Relaxed crystal structures

Ba4Y2O7 (P21/c), relaxed in r2SCAN:
{"group": "P2_1/c", "cell": {"a": 18.865, "b": 10.926, "c": 7.206, "beta": 92.19}, "sites": [["Ba", "4e", 0.0711, 0.0825, 0.6777], ["Ba", "4e", 0.085, 0.7214, 0.5025], ["Ba", "4e", 0.2517, 0.2001, 0.9171], ["Ba", "4e", 0.2495, 0.5537, 0.8607], ["Ba", "4e", 0.418, 0.1427, 0.5922], ["Ba", "4e", 0.4165, 0.8038, 0.6932], ["Y", "4e", 0.0876, 0.0874, 0.167], ["Y", "4e", 0.2489, 0.6177, 0.3584], ["Y", "4e", 0.4211, 0.006, 0.125], ["O", "2a", 0, 0, 0], ["O", "4e", -0.0068, 0.7053, 0.21], ["O", "4e", 0.1093, 0.5443, 0.8817], ["O", "4e", 0.1612, 0.2409, 0.1674], ["O", "4e", 0.1646, 0.5024, 0.4545], ["O", "4e", 0.2993, 0.0188, 0.6829], ["O", "4e", 0.2233, 0.7386, 0.1244], ["O", "4e", 0.3492, 0.1472, 0.2354], ["O", "4e", 0.3505, 0.6318, 0.5103], ["O", "4e", 0.4408, 0.578, 0.8922], ["O", "4e", 0.5116, 0.6385, 0.521]]}
